Relaxed point defects in Tl2TeO3 (P21/c)

Each is one defect in a periodic cell, named by the atoms that it adds and removes. Nearby atoms may have rearranged, and its site needn't be the most stable one. Unless it was free, the lattice is the bulk crystal's, which may come from another functional.

One interstitial B atom (BO24Te8Tl16, charge +3), loosely relaxed in r2SCAN+rVV10:
49
Lattice="0 -9.6473 0 8.8756 -4.8237 0.1479 -4.0824 0 10.9576" pbc="T T T"
Te 5.35 -3.598 0.785
O 5.783 -11.428 0.954
Tl 0.524 -1.613 0.957
Te 5.96 -8.132 1.121
Tl 8.329 -11.157 1.466
O 6.284 -6.242 1.489
O 7.568 -8.748 1.779
O 7.024 -13.744 2.044
Tl 2.142 -8.302 2.053
Tl 1.905 -4.059 2.228
B 7.15 -5.445 2.308
O 4.316 -3.799 2.33
O 4.796 -8.425 2.53
O 2.158 -11.007 3.147
O -0.882 -1.152 3.083
Tl 4.75 -10.96 3.512
O 2.276 -6.216 3.504
O -0.524 -6.103 3.889
Tl 4.672 -5.928 3.925
Tl -1.527 -3.608 4.248
O 0.928 -8.75 4.286
Tl 7.195 -13.114 4.557
Te 1.114 -10.57 4.62
Te 1.046 -6.024 4.932
O 1.187 -4.152 5.015
O 2.705 -10.246 5.846
Te 3.311 -8.407 6.212
Te 3.518 -3.679 6.439
O 3.525 -5.559 6.61
Tl -2.412 -6.03 6.789
O 4.996 -8.754 6.928
Tl 6.277 -6.013 6.979
O 5.157 -13.029 7.347
Tl -0.074 -8.598 7.537
Tl -0.041 -3.456 7.581
O 2.395 -8.259 7.828
O 2.395 -3.356 7.905
O 0.273 -5.826 8.648
O 0.528 -10.639 8.892
Tl 2.744 -5.957 9.035
Tl 2.908 -10.794 9.089
O -2.503 -5.884 9.332
O -2.201 -1.211 9.316
Tl 5.253 -8.46 9.531
Tl -3.598 -8.484 9.674
O -0.905 -8.093 9.818
Te -0.835 -6.242 10.096
Te -0.634 -10.752 10.352
O -0.467 -3.007 10.622

One interstitial B atom (BO24Te8Tl16, charge +1), loosely relaxed in r2SCAN+rVV10:
49
Lattice="0 -9.6473 0 8.8756 -4.8237 0.1479 -4.0824 0 10.9576" pbc="T T T"
Te 6.551 -8.131 0.198
O 5.581 -11.577 0.766
Te 5.621 -3.787 0.936
B 3.986 -7.891 1.048
O 5.097 -6.985 0.958
Tl 8.301 -10.968 1.434
Tl -0.221 -1.259 1.363
O 7.416 -8.581 1.836
O 7.24 -13.572 1.878
O 3.829 -8.739 2.024
Tl 1.966 -3.745 2.149
Tl 1.466 -8.509 2.444
O 4.463 -3.965 2.405
Tl 4.797 -10.71 3.223
O 2.293 -11.1 3.393
O 2.296 -6.281 3.39
Tl 4.748 -6.168 3.724
O -0.456 -6.316 3.866
O -0.454 -1.351 3.939
Tl 7.246 -8.452 4.294
Tl 7.16 -13.318 4.363
O 1.057 -4.069 4.591
Te 1.127 -5.928 4.819
Te 1.175 -10.926 4.889
O 1.255 -9.048 5.07
O 3.575 -5.368 6.066
Te 3.64 -3.491 6.202
Te 3.628 -8.482 6.337
O 3.74 -10.343 6.503
Tl -2.492 -5.984 6.702
Tl -2.444 -1.058 6.753
O 5.187 -13.032 7.272
O 5.242 -8.094 7.255
Tl 0.058 -8.364 7.5
Tl -0.035 -3.531 7.465
O 2.405 -3.333 7.613
O 2.49 -8.157 7.799
O 0.442 -10.663 8.698
Tl 2.939 -5.771 8.759
O 0.38 -5.978 8.91
Tl 2.922 -10.856 8.998
O -2.402 -5.898 9.268
O -2.31 -0.967 9.292
Tl -3.451 -3.432 9.556
Tl -3.566 -8.385 9.708
O -0.774 -3.164 10.018
Te -0.666 -10.932 10.19
Te -0.849 -5.78 10.284
O -1.029 -7.668 10.953

One interstitial B atom (BO24Te8Tl16, charge +2, atomic moments summing to 0.7 μB), loosely relaxed in r2SCAN+rVV10:
49
Lattice="0 -9.6473 0 8.8756 -4.8237 0.1479 -4.0824 0 10.9576" pbc="T T T"
Te 6.672 -8.202 0.152
O 5.481 -11.556 0.74
O 5.228 -7.028 0.824
B 4.061 -7.876 0.949
Te 5.59 -3.761 0.931
Tl -0.465 -6.253 1.305
Tl -0.269 -1.12 1.422
O 7.358 -8.721 1.792
O 7.205 -13.484 1.894
O 3.917 -8.717 1.929
Tl 1.932 -3.715 2.168
Tl 1.583 -8.525 2.436
O 4.425 -3.986 2.386
Tl 4.832 -10.707 3.205
O 2.315 -11.076 3.379
O 2.322 -6.317 3.409
Tl 4.752 -6.156 3.718
O -0.438 -6.323 3.859
O -0.429 -1.35 3.912
Tl 7.276 -8.46 4.323
Tl 7.161 -13.293 4.402
O 1.103 -4.094 4.6
Te 1.138 -5.955 4.828
Te 1.197 -10.913 4.877
O 1.268 -9.037 5.057
O 3.594 -5.393 6.215
Te 3.647 -3.51 6.275
Te 3.625 -8.496 6.384
O 3.706 -10.356 6.579
Tl -2.494 -5.975 6.715
Tl -2.457 -1.064 6.749
O 5.207 -13.012 7.315
O 5.261 -8.124 7.283
Tl -0.043 -3.508 7.414
Tl 0.034 -8.366 7.511
O 2.429 -3.349 7.712
O 2.489 -8.143 7.842
O 0.388 -10.639 8.768
O 0.321 -5.876 8.815
Tl 2.855 -5.753 8.79
Tl 2.868 -10.863 9.024
O -2.439 -5.846 9.293
O -2.397 -1.003 9.279
Tl -3.471 -3.456 9.528
Tl -3.564 -8.384 9.706
O -0.902 -3.206 9.931
Te -0.769 -10.978 10.202
Te -0.849 -5.721 10.25
O -0.961 -7.636 10.875

One interstitial S atom (O24STe8Tl16, charge -2), loosely relaxed in r2SCAN+rVV10:
49
Lattice="0 -9.6473 0 8.8756 -4.8237 0.1479 -4.0824 0 10.9576" pbc="T T T"
S 1.354 -6.084 0.604
O 5.23 -11.517 0.782
Te 5.596 -8.233 0.768
Te 5.385 -3.755 0.754
O 5.289 -6.405 0.926
Tl -0.316 -1.151 1.216
O 7.01 -13.552 1.73
O 7.228 -8.172 1.717
Tl 7.778 -10.894 1.898
O 4.474 -8.724 2.192
Tl 1.945 -8.404 2.173
O 4.258 -4.023 2.233
Tl 1.762 -3.877 2.318
Tl 4.838 -10.961 3.38
O 2.463 -11.102 3.461
Tl 4.877 -6.099 3.484
O 2.471 -6.283 3.637
O -0.315 -1.332 3.823
Tl -1.488 -3.546 4.1
O -0.268 -6.444 4.157
Tl 7.3 -13.449 4.352
Te 1.278 -10.858 4.868
O 1.313 -8.994 4.924
Te 1.322 -6.204 5.124
O 1.231 -4.325 5.216
Te 3.593 -8.539 6.338
Te 3.621 -3.672 6.349
O 3.514 -10.417 6.39
Tl 6.38 -10.787 6.531
O 3.679 -5.545 6.577
Tl -2.505 -1.256 6.782
O 5.288 -12.997 7.168
O 5.237 -8.342 7.237
Tl -0.079 -8.492 7.535
Tl 0.002 -3.547 7.453
O 2.472 -8.284 7.823
O 2.522 -3.332 7.833
O 0.5 -5.904 8.254
O -2.221 -5.768 8.695
O 0.415 -10.686 8.906
Tl 2.847 -5.996 8.97
Tl 2.868 -10.77 9.087
O -2.379 -0.995 9.192
Tl -3.503 -8.277 9.629
Te -0.72 -5.981 9.821
Tl -3.511 -3.706 9.772
O -0.653 -7.871 9.896
Te -0.846 -10.882 10.289
O -0.996 -3.105 10.318

One interstitial S atom (O24STe8Tl16), loosely relaxed in r2SCAN+rVV10:
49
Lattice="0 -9.6473 0 8.8756 -4.8237 0.1479 -4.0824 0 10.9576" pbc="T T T"
O 5.406 -6.948 0.237
Te 5.698 -8.959 0.895
Te 5.763 -12.789 1.052
S 6.117 -5.758 1.139
Tl -0.05 -1.367 1.252
Tl -0.156 -6.047 1.384
O 6.075 -10.875 1.578
O 7.319 -8.472 1.685
O 7.402 -13.183 1.875
Tl 2.074 -8.558 2.186
Tl 2.19 -3.722 2.224
O 4.588 -8.648 2.376
O 4.603 -3.342 2.509
O 2.435 -6.315 3.409
O 2.4 -11.075 3.461
Tl 4.907 -6.309 3.742
O -0.39 -1.444 3.737
Tl 4.831 -10.832 3.932
O -0.334 -6.245 3.869
Tl -1.477 -3.706 4.139
Tl -1.542 -8.465 4.223
O 1.128 -8.956 4.745
Te 1.134 -10.831 4.823
O 1.291 -4.142 4.752
Te 1.267 -6.017 4.854
O 3.561 -5.465 6.293
Te 3.542 -3.588 6.303
Te 3.48 -8.452 6.397
O 3.379 -10.326 6.515
Tl -2.508 -6 6.806
Tl 6.272 -5.967 6.858
O 5.111 -13.008 7.337
O 5.123 -8.241 7.298
Tl -0.172 -3.588 7.548
Tl -0.149 -8.398 7.559
O 2.319 -3.357 7.711
O 2.33 -8.151 7.847
O 0.237 -10.638 8.749
O 0.198 -5.822 8.754
Tl 2.753 -10.816 8.927
Tl 2.747 -5.893 8.981
O -2.581 -0.965 9.186
O -2.568 -5.836 9.271
Tl 5.191 -8.424 9.836
Tl 5.156 -13.174 9.864
O -1.1 -8.031 10.021
O -1.059 -3.139 10.035
Te -0.999 -10.917 10.135
Te -0.949 -6.166 10.2

One interstitial S atom (O24STe8Tl16, charge +2), loosely relaxed in r2SCAN+rVV10:
49
Lattice="0 -9.6473 0 8.8756 -4.8237 0.1479 -4.0824 0 10.9576" pbc="T T T"
O 5.714 -6.786 0.336
Te 5.476 -12.695 0.665
Te 5.858 -8.864 0.929
O 6.081 -10.896 1.233
Tl -0.132 -6.023 1.341
S 5.334 -5.626 1.349
Tl -0.058 -1.447 1.401
O 6.689 -5.002 1.84
O 7.446 -8.542 1.859
Tl 2.202 -3.774 2.2
O 4.654 -8.632 2.327
Tl 2.089 -8.54 2.318
O 4.588 -3.176 2.303
O 2.387 -11.206 3.411
O 2.442 -6.292 3.479
Tl 4.862 -10.836 3.808
O -0.343 -6.356 3.767
O -0.371 -1.305 3.932
Tl 4.824 -6.366 4.055
Tl 7.218 -13.406 4.255
Tl -1.449 -3.67 4.292
O 1.11 -4.137 4.714
O 1.496 -9.008 4.83
Te 1.26 -10.877 4.875
Te 1.177 -6.013 4.853
O 3.369 -5.464 6.265
Te 3.5 -3.592 6.308
Te 3.579 -8.452 6.367
O 3.621 -10.33 6.532
Tl 6.303 -10.812 6.904
Tl -2.499 -1.114 6.875
Tl -0.081 -8.297 7.18
O 5.11 -13.11 7.292
O 5.133 -8.13 7.406
Tl -0.124 -3.486 7.706
O 2.331 -3.298 7.749
O 2.339 -8.184 7.751
O 0.27 -10.34 8.633
O 0.153 -5.89 8.727
Tl 2.792 -10.684 8.884
Tl 2.711 -5.943 8.9
O -2.633 -5.805 9.262
O -2.398 -1.166 9.43
O -1.279 -8.17 9.64
Tl 4.94 -13.25 9.784
Tl 5.175 -8.313 9.849
Te -1.047 -6.335 10.085
Te -0.774 -10.311 10.174
O -0.173 -2.587 10.578

One interstitial S atom (O24STe8Tl16, charge +4), loosely relaxed in r2SCAN+rVV10:
49
Lattice="0 -9.6473 0 8.8756 -4.8237 0.1479 -4.0824 0 10.9576" pbc="T T T"
Tl -0.003 -0.714 0.445
Te 5.125 -8.291 0.478
O 5.469 -6.475 0.672
O 5.527 -11.385 0.911
Te 5.667 -3.612 0.929
Tl 8.361 -10.929 1.504
O 7.34 -13.378 1.795
O 4.293 -8.62 2.109
O 7.207 -8.196 2.05
Tl 1.845 -8.617 2.209
Tl 1.965 -3.574 2.322
O 4.542 -3.914 2.409
S 7.419 -6.779 2.504
O 2.347 -6.511 3.311
Tl 4.95 -10.812 3.364
O 2.469 -10.97 3.549
Tl 4.717 -6.172 3.482
O -0.501 -1.933 3.497
O -0.411 -6.201 3.915
Tl 7.237 -13.294 4.369
O 0.938 -8.982 4.72
Tl -1.679 -4.038 4.688
Te 1.25 -6.13 4.812
O 1.511 -4.278 4.795
Te 1.501 -10.709 5.113
O 2.997 -10.168 6.282
Te 3.662 -3.787 6.285
Te 3.479 -8.226 6.418
O 3.79 -5.66 6.422
Tl -2.467 -6.093 6.844
Tl -2.449 -1.187 6.796
O 5.255 -13.092 7.289
O 5.12 -8.471 7.257
Tl 0.021 -3.596 7.455
Tl -0.087 -8.345 7.679
O 2.489 -3.496 7.723
O 2.414 -8.013 7.934
O 0.301 -10.658 8.817
O 0.337 -5.72 8.836
Tl 2.721 -10.826 9.042
Tl 2.773 -5.785 9.097
O -2.388 -5.953 9.341
O -2.492 -1.053 9.315
Tl 5.272 -12.914 9.66
Tl 5.176 -8.48 9.807
O -0.936 -3.307 9.909
Te -0.873 -11.1 10.215
Te -0.78 -5.792 10.325
O -0.597 -7.814 10.428

One interstitial S atom (O24STe8Tl16, charge -1, atomic moments summing to 0.8 μB), loosely relaxed in r2SCAN+rVV10:
49
Lattice="0 -9.6473 0 8.8756 -4.8237 0.1479 -4.0824 0 10.9576" pbc="T T T"
S 1.099 -6.029 0.602
O 5.436 -11.491 0.758
Te 5.564 -8.326 0.751
Te 5.493 -3.735 0.766
O 5.451 -6.47 0.893
Tl -0.375 -1.232 1.24
O 7.122 -13.508 1.746
O 7.178 -8.456 1.745
Tl 7.761 -10.939 1.932
O 4.393 -8.711 2.166
Tl 1.878 -8.452 2.152
O 4.364 -3.97 2.246
Tl 1.848 -3.772 2.304
Tl 4.833 -10.892 3.422
O 2.483 -11.05 3.472
Tl 4.853 -6.128 3.488
O 2.415 -6.309 3.571
O -0.29 -1.397 3.816
O -0.355 -6.425 4.114
Tl -1.571 -8.674 4.242
Tl -1.494 -3.541 4.193
Te 1.286 -10.829 4.881
O 1.21 -8.963 4.898
Te 1.266 -6.157 5.043
O 1.174 -4.28 5.091
O 3.472 -10.358 6.307
Te 3.572 -8.477 6.305
Te 3.604 -3.679 6.313
O 3.647 -5.551 6.499
Tl 6.369 -10.801 6.566
Tl -2.503 -1.239 6.777
O 5.266 -13.01 7.144
O 5.226 -8.317 7.188
Tl -0.006 -3.556 7.501
Tl -0.057 -8.452 7.575
O 2.463 -8.231 7.8
O 2.505 -3.35 7.799
O 0.555 -5.806 8.549
O -2.178 -5.772 8.749
O 0.411 -10.674 8.856
Tl 2.889 -10.764 9.023
Tl 2.937 -5.972 9.01
O -2.374 -1.067 9.219
Tl -3.498 -8.321 9.596
Tl -3.532 -3.66 9.691
Te -0.745 -5.994 9.95
O -0.703 -7.88 10.012
Te -0.811 -10.907 10.27
O -0.863 -3.138 10.302

One interstitial S atom (O24STe8Tl16, charge +1, atomic moments summing to 0.8 μB), loosely relaxed in r2SCAN+rVV10:
49
Lattice="0 -9.6473 0 8.8756 -4.8237 0.1479 -4.0824 0 10.9576" pbc="T T T"
O 5.623 -6.575 0.502
Te 5.592 -8.451 0.642
Te 5.528 -3.63 0.794
O 5.472 -11.405 1.009
Tl 8.207 -10.95 1.215
Tl 8.376 -6.098 1.399
O 7.144 -13.498 1.763
O 7.093 -8.591 1.78
O 4.296 -8.595 2.005
Tl 1.898 -3.918 2.122
O 4.38 -4.094 2.197
Tl 1.764 -8.405 2.272
O 2.276 -11.292 3.186
Tl 4.818 -6.399 3.308
Tl 4.765 -10.734 3.361
O -0.936 -5.886 3.468
O 2.439 -6.276 3.581
O -0.419 -1.199 3.852
Tl 6.618 -13.78 4.216
Tl 7.28 -8.367 4.321
S -0.46 -6.862 4.583
Te 1.263 -10.893 4.714
O 1.694 -9.072 4.776
O 1.245 -4.168 5.018
Te 1.863 -5.89 5.328
O 3.788 -5.158 5.87
Te 3.744 -12.903 6.257
Te 3.685 -8.542 6.481
O 3.874 -10.391 6.725
Tl -2.379 -5.832 6.796
Tl -2.441 -1.155 6.815
O 5.34 -12.905 7.244
O 5.248 -8.093 7.443
Tl -0.011 -8.467 7.569
Tl 0.027 -3.418 7.564
O 2.576 -3.363 7.722
O 2.474 -8.294 7.894
O 0.38 -5.704 8.703
O 0.322 -10.619 8.898
Tl 2.838 -5.878 9.042
Tl 2.807 -10.789 9.11
O -2.397 -5.797 9.202
O -2.464 -1.039 9.294
Tl -3.506 -8.325 9.637
Tl -3.553 -3.53 9.777
O -0.773 -7.922 9.998
Te -0.769 -6.048 10.15
Te -0.887 -10.848 10.327
O -0.885 -3.078 10.378

One interstitial S atom (O24STe8Tl16, charge +3, atomic moments summing to 0.7 μB), loosely relaxed in r2SCAN+rVV10:
49
Lattice="0 -9.6473 0 8.8756 -4.8237 0.1479 -4.0824 0 10.9576" pbc="T T T"
Tl -0.079 -0.829 0.537
Te 5.285 -8.209 0.643
O 5.63 -11.318 0.744
Te 5.698 -3.55 0.802
O 5.467 -6.38 0.934
Tl -0.502 -6.066 1.352
O 7.329 -13.35 1.748
Tl 1.887 -8.64 2.113
O 7.218 -8.213 2.106
O 4.347 -8.657 2.179
O 4.506 -3.743 2.24
Tl 1.889 -3.597 2.288
S 7.472 -6.83 2.763
O 2.152 -6.473 3.183
Tl 4.916 -10.929 3.324
O 2.455 -11.02 3.502
Tl 4.615 -5.976 3.478
O -0.355 -2.199 3.704
O -0.536 -6.157 3.972
Tl 7.227 -13.315 4.303
O 0.896 -9.04 4.685
Te 1.176 -6.174 4.765
Tl 6.952 -8.916 4.871
O 1.554 -4.345 4.878
Te 1.515 -10.746 5.083
O 3.07 -10.146 6.161
Te 3.614 -3.859 6.301
Te 3.469 -8.196 6.356
O 3.705 -5.713 6.65
Tl -2.443 -1.164 6.733
Tl -2.501 -6.169 6.903
O 5.1 -8.414 7.223
O 5.224 -13.144 7.278
Tl 0 -3.6 7.435
Tl -0.083 -8.327 7.674
O 2.458 -3.442 7.718
O 2.381 -8.073 7.866
O 0.358 -10.595 8.752
O 0.354 -5.706 8.845
Tl 2.773 -10.753 9
Tl 2.803 -5.85 9.073
O -2.424 -0.98 9.191
O -2.361 -5.999 9.401
Tl 5.248 -13.002 9.689
Tl 5.277 -8.447 9.769
O -0.886 -3.209 9.919
Te -0.838 -10.994 10.151
Te -0.74 -5.82 10.351
O -0.448 -7.784 10.496

One interstitial Na atom (NaO24Te8Tl16, charge +1), loosely relaxed in r2SCAN+rVV10:
49
Lattice="0 -9.6473 0 8.8756 -4.8237 0.1479 -4.0824 0 10.9576" pbc="T T T"
O 5.738 -6.644 0.6
Te 5.667 -8.518 0.694
Te 5.588 -3.647 0.858
O 5.383 -11.437 1.022
Tl -0.465 -6.132 1.26
Tl 8.274 -6.114 1.374
Na 3.76 -6.373 1.732
O 7.19 -13.424 1.849
O 7.193 -8.724 1.779
O 4.378 -8.6 2.067
Tl 1.905 -3.632 2.126
Tl 1.79 -8.694 2.191
O 4.395 -4.202 2.202
O 2.329 -11.084 3.32
Tl 4.818 -10.764 3.437
O 2.454 -6.332 3.473
O -0.35 -6.289 3.76
O -0.454 -1.451 3.799
Tl -1.557 -8.409 4.216
Tl 4.975 -5.98 4.19
Tl 7.303 -8.525 4.301
O 1.15 -4.109 4.648
O 1.144 -8.99 4.728
Te 1.138 -10.863 4.772
Te 1.198 -5.978 4.811
O 3.529 -5.35 6.185
Te 3.539 -3.463 6.297
Te 3.516 -8.436 6.394
O 3.572 -10.305 6.503
Tl 6.287 -10.748 6.75
Tl -2.475 -1.078 6.911
O 5.136 -12.969 7.286
O 5.129 -8.093 7.307
Tl -0.101 -8.397 7.536
Tl -0.116 -3.412 7.452
O 2.341 -3.303 7.727
O 2.354 -8.168 7.843
O 0.252 -5.697 8.494
O 0.277 -10.595 8.849
Tl 2.747 -5.828 8.941
Tl 2.784 -10.776 9.031
O -2.556 -5.68 9.052
O -2.519 -1.013 9.329
Tl -3.594 -8.328 9.68
Tl 5.167 -8.305 9.816
Te -0.923 -5.921 9.936
O -0.966 -7.801 9.975
O -0.902 -3.129 10.151
Te -0.895 -10.906 10.282

One interstitial Na atom (NaO24Te8Tl16, charge -1), loosely relaxed in r2SCAN+rVV10:
49
Lattice="0 -9.6473 0 8.8756 -4.8237 0.1479 -4.0824 0 10.9576" pbc="T T T"
Te 5.604 -3.556 0.548
O 5.728 -11.331 0.572
Te 5.433 -8.572 0.821
O 5.275 -6.719 1.223
Tl 8.412 -10.89 1.328
O 7.206 -13.492 1.518
Tl 7.956 -6.353 1.456
Tl 2.001 -3.558 1.744
Tl 1.67 -9.621 1.843
O 6.98 -8.847 1.873
Na 3.022 -7.104 1.939
O 4.464 -3.732 2.042
O 4.172 -9.084 2.131
O 2.474 -11.366 3.498
Tl 4.938 -11.084 3.491
O 2.621 -5.636 3.494
Tl 5.115 -5.532 3.624
O -0.192 -6.038 3.745
Tl -1.05 -8.474 3.882
O -0.271 -1.585 3.956
Tl 7.261 -8.573 4.376
Te 1.349 -5.926 4.838
Te 1.319 -11.08 4.966
O 1.385 -9.202 5.018
O 1.079 -4.139 5.294
Te 3.681 -8.486 6.214
O 3.808 -10.356 6.329
Te 3.587 -3.62 6.474
O 3.562 -5.5 6.561
Tl -2.436 -6.01 6.656
Tl -2.42 -1.068 6.676
O 5.267 -8.143 7.193
O 5.26 -13.032 7.31
Tl 0.043 -8.434 7.313
Tl -0.042 -3.507 7.602
O 2.5 -8.209 7.652
O 2.498 -3.346 7.984
O 0.393 -10.607 8.61
O 0.348 -6.045 8.63
Tl 2.858 -10.609 9.02
Tl 2.835 -6.049 8.97
O -2.418 -5.722 9.13
O -2.345 -0.915 9.124
Tl -3.523 -3.403 9.558
Tl -3.585 -8.362 9.706
Te -0.821 -5.926 10.11
Te -0.754 -10.696 10.168
O -0.751 -2.944 10.306
O -1.055 -7.749 10.524

One interstitial Na atom (NaO24Te8Tl16, atomic moments summing to 0.5 μB), loosely relaxed in r2SCAN+rVV10:
49
Lattice="0 -9.6473 0 8.8756 -4.8237 0.1479 -4.0824 0 10.9576" pbc="T T T"
O 5.754 -11.331 0.615
Te 5.644 -3.555 0.646
Te 5.482 -8.56 0.852
O 5.346 -6.705 1.23
Tl -0.439 -6.097 1.188
Tl 7.995 -6.308 1.373
O 7.217 -13.45 1.682
Tl 1.725 -9.574 1.899
O 7.054 -8.832 1.858
Na 3.06 -7.08 1.891
Tl 2.003 -3.588 1.857
O 4.461 -3.732 2.101
O 4.221 -9.047 2.165
O 2.477 -11.363 3.515
Tl 4.936 -11.063 3.527
O 2.601 -5.666 3.468
Tl 5.103 -5.608 3.648
O -0.191 -6.125 3.73
O -0.292 -1.555 3.839
Tl -1.216 -8.415 4.051
Tl 7.282 -8.544 4.361
O 1.334 -9.145 4.847
Te 1.342 -5.94 4.827
Te 1.253 -11.019 4.911
O 1.055 -4.138 5.225
Te 3.677 -8.478 6.201
O 3.756 -10.351 6.299
Te 3.581 -3.61 6.432
O 3.556 -5.491 6.502
Tl -2.456 -6.009 6.652
Tl -2.442 -1.098 6.709
O 5.251 -8.164 7.204
O 5.245 -13.035 7.296
Tl 0.043 -8.412 7.341
O 2.478 -8.215 7.626
Tl -0.045 -3.527 7.563
O 2.473 -3.344 7.928
O 0.394 -10.587 8.638
O 0.35 -6.034 8.629
Tl 2.839 -6.033 8.92
Tl 2.874 -10.646 8.989
O -2.427 -5.756 9.124
O -2.361 -0.966 9.182
Tl -3.538 -3.446 9.569
Tl -3.581 -8.373 9.689
Te -0.826 -5.921 10.097
Te -0.738 -10.751 10.164
O -0.709 -2.986 10.289
O -1.036 -7.737 10.543

One interstitial Al atom (AlO24Te8Tl16, charge +3), loosely relaxed in r2SCAN+rVV10:
49
Lattice="0 -9.6473 0 8.8756 -4.8237 0.1479 -4.0824 0 10.9576" pbc="T T T"
Tl 0.276 -1.227 0.273
Te 5.579 -8.368 0.879
O 5.799 -6.459 1.021
Te 5.655 -3.727 1.125
O 6.052 -11.575 1.42
Tl -0.476 -5.909 1.361
Tl 1.887 -8.502 2.095
O 7.182 -8.17 2.083
O 7.121 -4.516 2.11
Tl 1.926 -3.682 2.193
O 4.405 -8.673 2.279
Al 7.168 -6.338 2.311
O 4.4 -3.892 2.5
O 2.194 -11.018 3.286
O 2.333 -6.372 3.381
Tl 4.712 -10.873 3.646
O -0.621 -1.51 3.582
O -0.442 -6.208 3.837
Tl 4.635 -6.15 3.828
Tl -1.653 -3.853 4.446
Tl 7.236 -13.199 4.52
O 0.864 -8.952 4.604
Te 0.964 -10.818 4.674
O 1.268 -4.146 4.69
Te 1.17 -6.013 4.82
O 3.617 -5.46 6.192
O 3.016 -10.358 6.329
Te 3.432 -8.526 6.3
Te 3.56 -3.572 6.256
Tl -2.402 -6.068 6.773
Tl 6.267 -5.99 7.027
O 5.103 -8.537 7.179
O 5.136 -13.005 7.305
Tl -0.043 -3.582 7.515
Tl -0.044 -8.343 7.659
O 2.394 -3.454 7.725
O 2.391 -8.083 7.8
O 0.428 -10.635 8.693
Tl 2.816 -10.785 8.856
Tl 2.903 -5.874 8.871
O 0.495 -5.718 8.851
O -2.216 -6.099 9.386
Tl -3.466 -3.887 9.514
O -2.275 -0.85 9.466
Tl 5.182 -12.899 9.763
O -0.772 -3.152 10.058
Te -0.598 -10.953 10.226
Te -0.586 -5.966 10.352
O -0.221 -7.833 10.521

One interstitial Al atom (AlO24Te8Tl16, charge +1), loosely relaxed in r2SCAN+rVV10:
49
Lattice="0 -9.6473 0 8.8756 -4.8237 0.1479 -4.0824 0 10.9576" pbc="T T T"
Tl 0.909 -1.347 0.747
Te 5.465 -8.363 0.833
O 5.796 -6.462 0.942
Te 5.62 -3.74 1.159
Tl 8.298 -10.689 1.443
O 5.991 -11.599 1.536
O 7.103 -8.236 2.003
Al 7.353 -6.371 2.003
Tl 1.837 -8.352 2.118
O 7.083 -4.53 2.1
Tl 2.002 -3.912 2.133
O 4.337 -8.642 2.282
O 4.387 -3.965 2.557
O 2.083 -11.078 3.22
O 2.322 -6.324 3.433
O -0.71 -1.596 3.525
Tl 4.573 -10.85 3.6
O -0.455 -6.2 3.791
Tl 4.705 -6.152 3.935
Tl 7.18 -13.137 4.461
Tl 7.092 -8.712 4.507
Te 0.833 -10.917 4.615
O 1.143 -4.069 4.567
O 0.772 -9.045 4.656
Te 1.121 -5.925 4.829
O 3.365 -5.396 6.081
Te 3.499 -3.516 6.272
Te 3.588 -8.56 6.408
O 3.644 -10.408 6.7
Tl -2.366 -1.044 6.801
Tl -2.517 -6.082 6.864
O 5.103 -13.128 7.268
O 5.197 -8.125 7.273
Tl -0.021 -8.338 7.522
Tl -0.099 -3.59 7.458
O 2.353 -3.384 7.748
O 2.408 -8.159 7.804
O 0.233 -10.721 8.318
O 0.466 -5.804 8.824
Tl 2.953 -5.885 8.905
Tl 2.62 -10.818 9.022
O -2.304 -0.682 9.194
O -2.287 -6.031 9.413
Tl -3.466 -3.7 9.576
Tl 5.189 -13.089 9.809
O -0.853 -3.135 9.84
Te -0.684 -10.901 10.08
Te -0.636 -5.91 10.322
O -0.4 -7.785 10.628

One interstitial Al atom (AlO24Te8Tl16, charge +2, atomic moments summing to 0.5 μB), loosely relaxed in r2SCAN+rVV10:
49
Lattice="0 -9.6473 0 8.8756 -4.8237 0.1479 -4.0824 0 10.9576" pbc="T T T"
Tl 0.773 -1.325 0.706
Te 5.531 -8.359 0.845
O 5.785 -6.454 1.007
Te 5.66 -3.722 1.148
O 6.05 -11.578 1.485
Tl 8.357 -10.69 1.473
O 7.155 -8.202 2.035
Tl 1.889 -8.381 2.119
O 7.124 -4.514 2.105
Al 7.268 -6.35 2.154
Tl 2.011 -3.846 2.207
O 4.38 -8.675 2.264
O 4.429 -3.916 2.547
O 2.164 -11.06 3.271
O 2.351 -6.328 3.424
O -0.642 -1.544 3.546
Tl 4.669 -10.851 3.643
O -0.43 -6.215 3.824
Tl 4.706 -6.155 3.892
Tl 7.226 -13.183 4.504
O 0.843 -8.978 4.587
Tl 7.18 -8.671 4.557
Te 0.928 -10.848 4.657
O 1.225 -4.127 4.69
Te 1.152 -5.991 4.844
O 3.587 -5.451 6.178
O 3.019 -10.366 6.34
Te 3.42 -8.532 6.32
Te 3.559 -3.566 6.275
Tl -2.423 -6.057 6.833
Tl -2.545 -1.15 6.856
O 5.093 -8.525 7.191
O 5.132 -13.02 7.316
Tl -0.056 -3.578 7.488
Tl -0.058 -8.351 7.639
O 2.383 -3.441 7.731
O 2.375 -8.088 7.811
O 0.351 -10.695 8.508
Tl 2.753 -10.802 8.872
Tl 2.948 -5.883 8.941
O 0.492 -5.717 8.853
O -2.281 -0.766 9.301
O -2.247 -6.057 9.396
Tl -3.503 -3.776 9.537
Tl 5.205 -13.029 9.816
O -0.821 -3.145 9.968
Te -0.642 -10.928 10.136
Te -0.614 -5.92 10.338
O -0.287 -7.798 10.547
